Relaxed structures from a DFT study of atomic Cl adsorbed on aminated monoclinic HfO2(001), with 3.8 bridging NH2 and 3.8 bridging OH per nm²

They can include metastable forms and reference structures, such as a clean host or a free molecule. Learned potentials proposed many of the starting structures, and made any amorphous part.

A slab (ClH24Hf32N8O64, net moment 1 μB), relaxed in r2SCAN+rVV10 with the first 40 atoms held:
129
Lattice="10.179 0 0 0 10.3684 0 0 0 29" pbc="T T F"
H 4.284 1.05 5.001
H 9.373 1.047 5
H 4.287 6.232 5
H 9.374 6.232 5.001
H 3.098 2.048 5.49
H 8.188 2.046 5.488
H 3.101 7.231 5.486
H 8.187 7.23 5.488
N 3.767 1.36 5.815
N 8.857 1.359 5.814
N 3.769 6.543 5.813
N 8.856 6.543 5.814
O 4.429 3.962 6.258
O 9.518 3.962 6.258
O 4.428 9.146 6.258
O 9.518 9.146 6.258
H 0.518 0.019 6.366
H 5.608 0.019 6.365
H 0.519 5.203 6.365
H 5.607 5.203 6.369
O 1.145 0.739 6.639
O 6.234 0.739 6.64
O 1.146 5.925 6.638
O 6.234 5.923 6.642
Hf 2.993 4.974 7.156
Hf 8.082 4.974 7.157
Hf 2.992 10.159 7.157
Hf 8.082 10.158 7.157
Hf 5.071 2.413 7.383
Hf 10.161 2.412 7.382
Hf 5.071 7.597 7.383
Hf 10.16 7.596 7.383
O 1.775 3.385 7.637
O 6.864 3.384 7.637
O 1.775 8.568 7.637
O 6.864 8.569 7.637
O 3.574 1.24 8.471
O 8.664 1.239 8.471
O 3.574 6.424 8.47
O 8.663 6.423 8.471
O 4.035 3.896 8.785
O 9.133 3.897 8.771
O 4.038 9.082 8.773
O 9.128 9.079 8.772
O 0.783 1.691 9.327
O 5.871 1.692 9.328
O 0.784 6.875 9.326
O 5.868 6.878 9.33
Hf 2.458 2.78 9.666
Hf 7.553 2.779 9.651
Hf 2.465 7.96 9.655
Hf 7.554 7.958 9.655
Hf 4.694 0.227 10.108
Hf 9.787 0.22 10.105
Hf 4.698 5.409 10.113
Hf 9.799 5.404 10.111
O 1.334 4.308 10.379
O 6.414 4.31 10.354
O 1.32 9.481 10.366
O 6.406 9.485 10.363
O 8.219 1.336 11.04
O 8.226 6.516 11.046
O 3.126 1.341 11.055
O 3.126 6.519 11.052
O 8.718 3.841 11.317
O 3.622 9.025 11.326
O 8.709 9.025 11.328
O 3.628 3.851 11.373
O 0.345 0.869 12
O 5.419 0.863 12.011
O 0.351 6.051 12.02
O 5.433 6.052 12.012
Hf 7.144 4.944 12.263
Hf 2.078 4.968 12.301
Hf 2.058 10.132 12.266
Hf 7.136 10.123 12.263
Hf 4.291 2.398 12.74
Hf 9.37 2.394 12.688
Hf 4.291 7.59 12.716
Hf 9.367 7.574 12.716
O 6.007 3.426 12.986
O 0.908 3.454 13.008
O 5.988 8.646 13.033
O 0.88 8.662 13.034
O 2.689 1.276 13.63
O 7.815 1.258 13.594
O 7.79 6.445 13.606
O 2.732 6.485 13.626
O 8.298 3.922 13.884
O 3.191 9.142 13.897
O 8.271 9.105 13.904
O 3.182 3.965 14.015
O 4.99 1.776 14.719
O 10.068 1.789 14.712
O 4.954 7.018 14.74
O 10.033 7 14.724
Hf 6.796 2.728 14.949
Hf 1.636 2.765 14.935
Hf 1.661 7.94 14.964
Hf 6.776 7.925 15.002
Hf 3.746 0.223 15.239
Hf 8.841 0.19 15.217
Hf 8.849 5.382 15.224
Hf 3.785 5.482 15.35
O 5.635 4.386 15.544
O 0.552 4.413 15.714
O 5.597 9.632 15.687
O 0.531 9.653 15.708
H 1.168 5.193 15.947
H 6.176 5.034 16.043
H 6.224 10.343 15.981
O 7.426 1.209 16.127
O 2.149 6.358 16.085
O 7.452 6.412 16.13
H 1.125 10.342 16.071
O 2.397 1.379 16.186
N 8.06 3.808 16.547
N 2.96 8.994 16.547
N 8.067 9.005 16.563
N 3.078 3.825 16.835
H 8.706 3.11 16.895
H 3.65 8.318 16.871
H 8.709 8.296 16.898
H 3.777 3.172 17.176
H 7.536 4.137 17.352
H 2.43 9.245 17.374
H 7.545 9.324 17.37
H 2.454 4.039 17.609
Cl 4.518 5.887 17.808

A slab (ClH24Hf32N8O64, net moment 1 μB), relaxed in r2SCAN+rVV10 with the first 40 atoms held:
129
Lattice="10.179 0 0 0 10.3684 0 0 0 29" pbc="T T F"
H 4.284 1.05 5.001
H 9.373 1.047 5
H 4.287 6.232 5
H 9.374 6.232 5.001
H 3.098 2.048 5.49
H 8.188 2.046 5.488
H 3.101 7.231 5.486
H 8.187 7.23 5.488
N 3.767 1.36 5.815
N 8.857 1.359 5.814
N 3.769 6.543 5.813
N 8.856 6.543 5.814
O 4.429 3.962 6.258
O 9.518 3.962 6.258
O 4.428 9.146 6.258
O 9.518 9.146 6.258
H 0.518 0.019 6.366
H 5.608 0.019 6.365
H 0.519 5.203 6.365
H 5.607 5.203 6.369
O 1.145 0.739 6.639
O 6.234 0.739 6.64
O 1.146 5.925 6.638
O 6.234 5.923 6.642
Hf 2.993 4.974 7.156
Hf 8.082 4.974 7.157
Hf 2.992 10.159 7.157
Hf 8.082 10.158 7.157
Hf 5.071 2.413 7.383
Hf 10.161 2.412 7.382
Hf 5.071 7.597 7.383
Hf 10.16 7.596 7.383
O 1.775 3.385 7.637
O 6.864 3.384 7.637
O 1.775 8.568 7.637
O 6.864 8.569 7.637
O 3.574 1.24 8.471
O 8.664 1.239 8.471
O 3.574 6.424 8.47
O 8.663 6.423 8.471
O 4.039 3.897 8.771
O 9.129 3.894 8.771
O 4.033 9.081 8.788
O 9.133 9.082 8.773
O 0.784 1.689 9.329
O 5.868 1.693 9.331
O 0.781 6.877 9.327
O 5.872 6.879 9.326
Hf 2.466 2.776 9.655
Hf 7.555 2.773 9.655
Hf 2.457 7.964 9.666
Hf 7.552 7.965 9.652
Hf 4.696 0.225 10.116
Hf 9.801 0.218 10.114
Hf 4.695 5.413 10.105
Hf 9.787 5.403 10.104
O 1.321 4.3 10.362
O 6.409 4.303 10.359
O 1.333 9.489 10.387
O 6.413 9.494 10.358
O 8.229 1.332 11.047
O 3.127 6.526 11.047
O 8.219 6.521 11.04
O 3.126 1.336 11.054
O 3.623 3.844 11.321
O 8.71 3.84 11.326
O 8.717 9.025 11.32
O 3.628 9.04 11.38
O 0.347 0.858 12.029
O 5.436 0.871 12.013
O 0.341 6.048 12.002
O 5.419 6.05 12.007
Hf 7.137 4.946 12.258
Hf 2.059 4.95 12.262
Hf 2.073 10.141 12.316
Hf 7.145 10.128 12.265
Hf 4.287 2.406 12.708
Hf 9.37 2.393 12.713
Hf 4.293 7.586 12.739
Hf 9.371 7.578 12.692
O 0.886 3.468 13.024
O 5.987 3.467 13.027
O 0.913 8.623 13.019
O 6.013 8.611 12.99
O 2.737 1.294 13.627
O 7.793 1.265 13.611
O 7.809 6.448 13.597
O 2.701 6.465 13.609
O 8.274 3.926 13.897
O 3.188 3.954 13.891
O 8.301 9.112 13.888
O 3.179 9.136 14.036
O 4.961 1.844 14.724
O 10.031 1.817 14.736
O 4.988 6.966 14.721
O 10.056 6.976 14.71
Hf 1.661 2.756 14.969
Hf 6.781 2.752 14.983
Hf 1.639 7.917 14.959
Hf 6.787 7.917 14.959
Hf 8.855 0.195 15.222
Hf 3.748 5.402 15.226
Hf 8.844 5.375 15.218
Hf 3.807 0.304 15.336
O 5.688 9.638 15.532
O 0.518 4.444 15.706
O 5.611 4.437 15.693
O 0.546 9.601 15.683
H 6.293 10.343 15.884
H 1.143 5.163 15.995
H 6.231 5.155 15.987
H 1.167 10.334 15.989
O 2.193 1.198 16.105
O 7.413 1.21 16.135
O 2.284 6.405 16.119
O 7.424 6.391 16.13
N 2.988 3.803 16.539
N 8.086 8.985 16.548
N 8.072 3.806 16.555
H 3.694 3.135 16.833
H 8.735 3.114 16.883
H 8.749 8.296 16.882
Cl 3.168 8.885 17.13
H 2.478 4.079 17.37
H 7.554 4.125 17.365
H 7.551 9.279 17.357
N 4.483 0.829 17.468
H 5.317 0.505 17.953
H 3.773 1.095 18.148
